Relaxed structures: HfB2 on InAlP2(110)

The contact is strained to fit the semiconductor's face, in one or more orientations, and the learned potential PET-MAD chose the terminations. DFT then relaxed each cell, with the semiconductor's middle held.

A periodic cell with two interfaces (Al18B61Hf36In15P40), relaxed in r2SCAN:
170
Lattice="4.0118 5.692 0 -8.0236 5.692 0 -3.9548 1.94 39.2009" pbc="T T T"
In -2.006 2.846 0
In 2.006 2.846 0
P -4.012 4.398 0
P 0 4.398 0
In -2.006 8.538 0
P -4.012 10.09 0
Al -8.024 5.692 2.006
Al -4.012 5.692 2.006
Al 0 5.692 2.006
P -6.018 6.986 2.006
P -2.006 6.986 2.006
P 2.006 6.986 2.006
In -2.006 2.846 4.012
P -4.012 4.398 4.012
P 0 4.398 4.012
In -6.018 8.538 4.012
In -2.006 8.538 4.012
P -4.012 10.09 4.012
P -2.006 1.294 6.018
Al -8.024 5.692 6.018
Al -4.012 5.692 6.018
Al 0 5.692 6.018
P -6.018 6.986 6.018
P -2.006 6.986 6.018
In -6.024 8.717 7.865
P -4.055 4.275 7.965
P -0.082 4.422 8.005
P -3.948 10.094 7.995
In -2.04 2.768 8.098
In -2.031 8.382 8.182
P -5.969 7.034 9.678
Al -8.079 5.926 9.79
Al -4.105 5.564 9.927
Al -0.01 5.793 9.915
P -2.047 1.42 10.261
P -2.167 6.884 10.325
P -5.29 7.697 11.747
P 0.052 4.02 11.809
P -4.485 3.126 11.87
P -7.302 4.921 11.853
Hf -2.904 8.171 12.805
Hf -2.222 3.461 12.944
Hf -0.244 6.388 12.943
Hf -5.602 10.075 12.947
Hf -4.914 5.425 12.96
Hf -7.582 7.31 12.971
B -1.927 1.126 13.819
B -2.557 5.848 13.805
B -4.587 3.036 13.873
B 0.082 4.019 13.884
B -7.277 4.925 13.881
B -5.247 7.782 13.942
B -3.236 2.085 14.738
B -5.93 3.972 14.728
B -1.246 4.941 14.73
B -8.614 5.875 14.741
B -3.905 6.843 14.739
B -6.598 8.731 14.748
Hf -0.908 2.556 15.632
Hf -3.583 4.458 15.635
Hf 1.096 5.409 15.635
Hf -6.261 6.366 15.638
Hf -1.585 7.298 15.624
Hf -4.257 9.192 15.645
B -3.259 2.086 16.542
B -5.926 3.977 16.533
B -1.24 4.931 16.541
B -8.597 5.874 16.549
B -3.915 6.825 16.555
B -6.603 8.737 16.556
B -4.594 3.033 17.447
B -1.912 1.138 17.452
B 0.093 3.983 17.458
B -7.267 4.925 17.452
B -2.583 5.886 17.452
B -5.26 7.78 17.462
Hf -2.25 3.51 18.339
Hf -4.924 5.408 18.344
Hf -0.243 6.354 18.343
Hf -7.601 7.301 18.344
Hf -2.919 8.249 18.345
Hf -5.596 10.157 18.349
B -1.917 1.137 19.248
B -4.594 3.036 19.243
B -7.263 4.93 19.249
B -2.586 5.88 19.244
B 0.09 3.983 19.25
B -5.261 7.779 19.255
B -3.254 2.087 20.148
B -5.931 3.986 20.155
B -1.247 4.933 20.152
B -8.603 5.881 20.161
B -3.929 6.833 20.158
B -6.595 8.727 20.162
Hf -3.591 4.456 21.056
Hf -6.267 6.357 21.072
Hf -1.583 7.303 21.054
Hf -8.938 8.253 21.06
Hf -4.261 9.205 21.069
Hf -6.932 11.1 21.061
B -3.257 2.086 21.943
B -5.929 3.982 21.949
B -1.251 4.931 21.944
B -8.607 5.882 21.958
B -3.929 6.824 21.955
B -6.597 8.731 21.959
B -4.594 3.037 22.841
B -2.594 5.881 22.85
B -7.276 4.938 22.87
B -9.933 6.825 22.858
B -5.265 7.786 22.877
B -7.921 9.674 22.856
Hf -0.25 6.358 23.746
Hf -2.25 3.508 23.755
Hf -4.929 5.399 23.766
Hf -7.597 7.308 23.786
Hf -2.924 8.25 23.776
Hf -5.596 10.152 23.794
B -4.584 3.016 24.643
B -7.268 4.927 24.693
B -2.582 5.858 24.66
B -9.96 6.844 24.664
B -5.259 7.772 24.685
B -7.944 9.699 24.656
B -3.249 2.083 25.518
B -5.914 3.951 25.486
B -1.248 4.934 25.531
B -3.909 6.812 25.512
B -8.631 5.932 25.567
B -6.608 8.769 25.62
Hf -1.522 7.263 26.42
Hf -8.938 8.326 26.448
Hf -3.53 4.353 26.464
Hf -6.284 6.346 26.512
Hf -4.307 9.188 26.52
Hf -7.024 11.131 26.495
B -6.755 8.728 27.356
P -3.838 6.685 27.515
P -5.86 3.957 27.587
P -8.731 5.87 27.582
P -2.158 3.258 28.833
Al 0.103 7.287 29.05
Al -7.985 7.757 29.059
P -5.908 8.929 29.129
Al -3.947 7.725 29.604
P -1.829 8.733 29.591
In -1.91 4.63 31.018
P -8.017 6.447 31.117
P 0.019 6.273 31.218
In -5.971 10.531 31.167
In -6.026 4.906 31.278
P -3.908 6.209 31.34
Al -7.967 7.632 33.183
Al -3.955 7.632 33.183
Al 0.057 7.632 33.183
P -9.973 8.926 33.183
P -5.961 8.926 33.183
P -1.949 8.926 33.183
In -5.961 4.786 35.189
In -1.949 4.786 35.189
P -7.967 6.338 35.189
P -3.955 6.338 35.189
In -5.961 10.478 35.189
P -7.967 12.03 35.189
Al -7.967 7.632 37.195
Al -3.955 7.632 37.195
Al 0.057 7.632 37.195
P -9.973 8.926 37.195
P -5.961 8.926 37.195
P -1.949 8.926 37.195

A periodic cell with two interfaces (Al23B80Hf50In22P51), relaxed in r2SCAN:
226
Lattice="0 5.692 0 -16.0472 0 0 -6.5613 1.2068 39.1613" pbc="T T T"
In -14.041 2.846 0
In -10.03 2.846 0
In -6.018 2.846 0
In -2.006 2.846 0
P -12.035 4.398 0
P -8.024 4.398 0
P -4.012 4.398 0
P 0 4.398 0
P -14.041 1.294 2.006
P -10.03 1.294 2.006
P -6.018 1.294 2.006
P -2.006 1.294 2.006
Al -16.047 5.692 2.006
Al -12.035 5.692 2.006
Al -8.024 5.692 2.006
Al -4.012 5.692 2.006
In -14.041 2.846 4.012
In -10.029 2.846 4.012
In -6.018 2.846 4.012
In -2.006 2.846 4.012
P -16.047 4.398 4.012
P -12.035 4.398 4.012
P -8.024 4.398 4.012
P -4.012 4.398 4.012
P -14.041 1.294 6.018
P -10.03 1.294 6.018
P -6.018 1.294 6.018
P -2.006 1.294 6.018
Al -16.047 5.692 6.018
Al -12.035 5.692 6.018
Al -8.024 5.692 6.018
Al -4.012 5.692 6.018
P -16.056 4.302 7.866
P -4.052 4.295 7.881
P -8.012 4.276 7.954
P -12.022 4.475 7.961
In -13.993 2.828 8.134
In -10.069 2.82 8.105
In -6.04 2.671 8.212
In -2.021 2.742 8.197
Al -11.946 0.316 9.83
Al -3.941 5.631 9.795
Al -15.982 5.652 9.761
In -8.138 5.166 10.284
P -1.935 1.138 10.391
P -14.046 1.316 10.354
P -5.917 1.213 10.514
P -9.941 1.583 10.515
P -16.11 3.745 11.044
P -3.755 3.705 11.038
P -11.692 4.176 11.056
Hf -8.331 2.633 12.645
Hf -14.702 2.618 12.75
Hf -5.162 2.625 12.748
Hf -17.948 2.717 12.679
Hf -13.139 5.446 12.748
Hf -9.975 5.45 12.69
Hf -11.489 2.546 12.796
Hf -16.366 5.507 12.801
Hf -6.694 5.454 12.755
Hf -3.484 5.505 12.788
B -14.732 0.747 14.395
B -11.522 0.687 14.386
B -8.323 0.722 14.352
B -17.951 0.804 14.398
B -5.117 0.751 14.39
B -13.13 1.649 14.394
B -9.9 1.631 14.374
B -16.349 1.725 14.373
B -6.732 1.668 14.364
B -3.504 1.726 14.366
B -16.34 3.614 14.419
B -13.121 3.575 14.402
B -9.917 3.566 14.362
B -6.732 3.579 14.37
B -3.508 3.62 14.417
B -14.744 4.532 14.406
B -11.528 4.491 14.414
B -8.322 4.506 14.362
B -5.107 4.532 14.398
B -17.949 4.552 14.393
Hf -14.736 2.641 16.102
Hf -11.521 2.615 16.096
Hf -8.316 2.623 16.076
Hf -5.112 2.644 16.097
Hf -17.952 2.657 16.104
Hf -16.342 5.504 16.103
Hf -13.129 5.469 16.102
Hf -9.911 5.463 16.093
Hf -6.72 5.483 16.092
Hf -3.512 5.505 16.1
B -14.735 0.746 17.805
B -11.518 0.736 17.799
B -8.314 0.741 17.801
B -17.952 0.759 17.812
B -5.113 0.751 17.811
B -16.344 1.693 17.802
B -13.128 1.68 17.805
B -9.914 1.673 17.805
B -6.712 1.681 17.802
B -3.508 1.695 17.807
B -16.343 3.599 17.807
B -13.126 3.585 17.802
B -9.913 3.583 17.8
B -6.713 3.594 17.802
B -3.511 3.602 17.811
B -17.952 4.541 17.809
B -14.739 4.531 17.805
B -11.519 4.519 17.802
B -8.31 4.524 17.805
B -5.11 4.536 17.809
Hf -17.952 2.645 19.513
Hf -14.738 2.638 19.504
Hf -11.518 2.634 19.502
Hf -8.309 2.639 19.513
Hf -5.109 2.646 19.521
Hf -16.347 5.489 19.507
Hf -13.128 5.481 19.501
Hf -9.912 5.482 19.508
Hf -6.707 5.489 19.519
Hf -3.507 5.492 19.519
B -17.95 0.749 21.226
B -14.742 0.742 21.198
B -11.521 0.743 21.2
B -8.307 0.754 21.219
B -5.104 0.754 21.233
B -19.554 1.69 21.233
B -16.346 1.685 21.21
B -13.129 1.682 21.202
B -9.909 1.688 21.216
B -6.704 1.694 21.235
B -19.551 3.598 21.229
B -16.346 3.592 21.214
B -13.131 3.586 21.194
B -9.912 3.595 21.208
B -6.704 3.601 21.229
B -17.952 4.533 21.223
B -14.74 4.527 21.2
B -11.518 4.53 21.207
B -8.305 4.537 21.23
B -5.106 4.538 21.239
Hf -17.942 2.637 22.94
Hf -14.742 2.63 22.902
Hf -11.523 2.634 22.901
Hf -8.307 2.652 22.938
Hf -16.346 5.484 22.921
Hf -13.135 5.477 22.892
Hf -9.914 5.491 22.916
Hf -5.099 2.65 22.961
Hf -19.544 5.492 22.956
Hf -6.707 5.503 22.956
B -8.318 0.766 24.639
B -16.338 1.676 24.626
B -13.133 1.671 24.592
B -9.911 1.69 24.647
B -16.337 3.586 24.646
B -13.138 3.571 24.563
B -9.926 3.606 24.597
B -17.928 4.527 24.643
B -14.749 4.508 24.599
B -11.529 4.526 24.604
B -14.741 6.432 24.609
B -11.536 6.425 24.582
B -5.092 0.762 24.669
B -19.541 1.693 24.694
B -6.71 1.701 24.71
B -19.534 3.592 24.664
B -6.707 3.618 24.661
B -8.319 4.561 24.68
B -5.102 4.552 24.703
B -17.931 6.425 24.668
Hf -11.555 2.613 26.202
Hf -13.176 5.408 26.191
Hf -14.716 2.637 26.267
Hf -17.865 2.663 26.344
Hf -8.366 2.705 26.325
Hf -19.506 5.446 26.348
Hf -16.293 5.537 26.321
Hf -9.964 5.482 26.306
Hf -5.091 2.67 26.368
Hf -6.719 5.503 26.379
P -8.455 0.932 28.129
P -12.263 0.939 28.212
P -6.762 3.541 28.165
P -10.137 3.613 28.209
P -4.836 6.532 28.176
P -16.201 1.886 28.301
P -17.657 4.515 28.321
P -19.485 3.264 28.483
In -12.861 3.468 28.631
Al -14.568 5.935 28.708
Al -18.508 1.038 28.929
Al -6.663 5.643 29.232
Al -10.323 5.787 29.219
In -8.572 3.689 30.86
In -20.432 4.028 31.053
In -16.633 4.104 31.074
P -14.616 5.641 31.107
In -12.636 4.078 31.231
P -18.581 5.755 31.153
P -10.471 5.368 31.444
P -6.58 5.275 31.453
Al -18.597 1.207 33.144
Al -14.585 1.207 33.144
Al -10.573 1.207 33.144
Al -6.561 1.207 33.144
P -20.603 2.501 33.144
P -16.591 2.501 33.144
P -12.579 2.501 33.144
P -8.567 2.501 33.144
In -20.603 4.053 35.149
In -16.591 4.053 35.149
In -12.579 4.053 35.149
In -8.567 4.053 35.149
P -18.597 5.605 35.149
P -14.585 5.605 35.149
P -10.573 5.605 35.149
P -6.561 5.605 35.149
Al -18.597 1.207 37.155
Al -14.585 1.207 37.155
Al -10.573 1.207 37.155
Al -6.561 1.207 37.155
P -20.603 2.501 37.155
P -16.591 2.501 37.155
P -12.579 2.501 37.155
P -8.567 2.501 37.155
